Relaxed structures: C2/m NbTe2(20-1) on I4/mmm In(101)

3 cells of NbTe2(20-1) on 12 of In(101), with [132] along [1-3-1]; the film is strained by +4.0% and +2.3% in the plane and −2.4% along its normal. The learned potential PET-MAD placed the film on the substrate, for up to three pairs of terminations. DFT then relaxed up to 6 Å on each side of the interface, with the rest of the substrate held and the rest of the film rigid, and the same atoms of each slab alone.

The interface (60 In, 18 Nb and 36 Te atoms), relaxed in r2SCAN+rVV10:
114
Lattice="9.921 5.7638 0 -9.921 5.7638 0 0 0 38.4" pbc="T T F"
In -1.653 1.05 7.224
In 1.653 1.05 7.224
In -6.614 3.932 7.224
In -3.307 3.932 7.224
In 0 3.932 7.224
In 3.307 3.932 7.224
In 6.614 3.932 7.224
In -4.961 6.814 7.224
In -1.653 6.814 7.224
In 1.653 6.814 7.224
In 4.961 6.814 7.224
In 0 9.696 7.224
In 0 0.064 9.932
In -4.96 2.946 9.932
In -1.653 2.946 9.932
In 1.654 2.946 9.932
In 4.961 2.946 9.932
In -6.614 5.828 9.932
In -3.307 5.828 9.932
In 0 5.828 9.932
In 3.307 5.828 9.932
In 6.614 5.828 9.932
In -1.653 8.71 9.932
In 1.654 8.71 9.932
In -3.307 1.969 12.562
In 0 1.969 12.562
In 3.307 1.969 12.562
In -8.268 4.851 12.562
In -4.96 4.851 12.562
In -1.654 4.851 12.562
In 1.653 4.851 12.562
In 4.961 4.851 12.562
In 8.268 4.851 12.562
In -3.307 7.733 12.562
In 0 7.733 12.562
In 3.307 7.733 12.562
In 4.969 6.641 15.217
In 8.265 6.606 15.249
In 0.055 9.553 15.244
In 0.045 3.673 15.336
In -3.248 3.79 15.307
In 3.311 3.758 15.316
In -1.653 6.618 15.26
In 1.628 6.634 15.253
In -8.166 6.671 15.341
In -3.29 9.465 15.267
In 3.364 9.529 15.296
In -4.92 6.584 15.411
In 6.578 5.625 18.014
In 4.94 8.506 18.04
In -1.578 8.604 18.001
In 1.739 8.588 18.033
In 0.076 11.469 18.03
In -1.662 2.688 18.122
In 4.928 2.867 18.135
In 3.242 5.648 18.064
In -0.106 5.699 18.052
In -6.497 5.9 18.517
In 1.497 2.843 18.599
In -3.272 5.444 18.598
Te -2.797 8.414 21.042
Te 0.437 10.215 21.029
Te 3.845 4.616 21.149
Te 7.068 6.371 21.051
Te 0.491 6.519 21.057
Te 3.73 8.313 21.064
Te -2.845 4.506 21.543
Te 0.487 2.586 21.561
Te -6.162 6.407 21.593
Nb 6.108 4.448 22.939
Nb 9.084 5.998 22.899
Nb 2.563 6.49 22.94
Nb 5.753 7.944 22.905
Nb -0.651 8.348 22.926
Nb 2.417 9.88 22.914
Nb -0.397 4.93 23.031
Nb -3.678 6.828 23.037
Nb 2.929 2.992 23.055
Te -1.726 2.596 24.328
Te -5.037 4.508 24.357
Te -8.353 6.43 24.379
Te 4.812 6.289 24.764
Te 1.494 8.25 24.84
Te -1.762 10.153 24.842
Te 1.612 4.589 24.889
Te -1.679 6.502 24.896
Te -4.964 8.415 24.89
Te 0.347 2.354 27.591
Te -2.96 4.275 27.591
Te -6.267 6.196 27.591
Te 7.074 6.389 27.661
Te 3.767 8.31 27.661
Te 0.46 10.232 27.661
Te 3.695 4.336 28.149
Te 0.388 6.257 28.149
Te -2.919 8.179 28.149
Nb 2.359 2.016 29.439
Nb -0.948 3.937 29.439
Nb -4.255 5.858 29.439
Nb -0.709 0.502 29.526
Nb -4.016 2.424 29.526
Nb -7.323 4.345 29.526
Nb 6.148 4.751 29.561
Nb 2.841 6.673 29.561
Nb -0.466 8.594 29.561
Te 1.503 4.345 30.87
Te -1.804 6.267 30.87
Te -5.111 8.188 30.87
Te -1.849 2.34 31.396
Te -5.156 4.261 31.396
Te -8.463 6.183 31.396
Te 4.843 6.311 31.433
Te 1.536 8.232 31.433
Te -1.771 10.153 31.433

The strained slab of C2/m NbTe2(20-1) alone (18 Nb and 36 Te atoms), relaxed in r2SCAN+rVV10:
54
Lattice="9.921 5.7638 0 -9.921 5.7638 0 0 0 24" pbc="T T F"
Te 7.095 6.459 6.782
Te 3.794 8.381 6.783
Te 0.487 10.299 6.782
Te 3.892 4.7 6.857
Te 0.597 6.617 6.859
Te -2.717 8.541 6.871
Te 0.533 2.67 7.394
Te -2.775 4.59 7.391
Te -6.082 6.509 7.392
Nb 6.028 4.628 8.744
Nb 9.103 6.112 8.661
Nb 2.754 6.537 8.749
Nb 5.796 8.036 8.668
Nb -0.535 8.445 8.746
Nb 2.491 9.957 8.667
Nb 2.978 3.087 8.806
Nb -0.329 5.01 8.806
Nb -3.635 6.926 8.804
Te -1.668 2.677 10.093
Te -4.977 4.597 10.098
Te -8.284 6.52 10.096
Te 4.881 6.422 10.604
Te 1.581 8.34 10.603
Te -1.733 10.26 10.585
Te 1.691 4.683 10.664
Te -1.613 6.604 10.663
Te -4.923 8.525 10.662
Te 0.458 2.468 13.347
Te -2.849 4.389 13.347
Te -6.156 6.311 13.347
Te 7.186 6.503 13.417
Te 3.879 8.425 13.417
Te 0.572 10.346 13.417
Te 3.806 4.45 13.905
Te 0.499 6.372 13.905
Te -2.808 8.293 13.905
Nb 2.47 2.13 15.195
Nb -0.837 4.051 15.195
Nb -4.144 5.973 15.195
Nb -0.598 0.617 15.283
Nb -3.905 2.538 15.283
Nb -7.212 4.459 15.283
Nb 6.259 4.866 15.318
Nb 2.952 6.787 15.318
Nb -0.355 8.708 15.318
Te 1.614 4.46 16.626
Te -1.693 6.381 16.626
Te -5 8.302 16.626
Te -1.738 2.454 17.153
Te -5.045 4.376 17.153
Te -8.352 6.297 17.153
Te 4.954 6.425 17.189
Te 1.647 8.347 17.189
Te -1.66 10.268 17.189
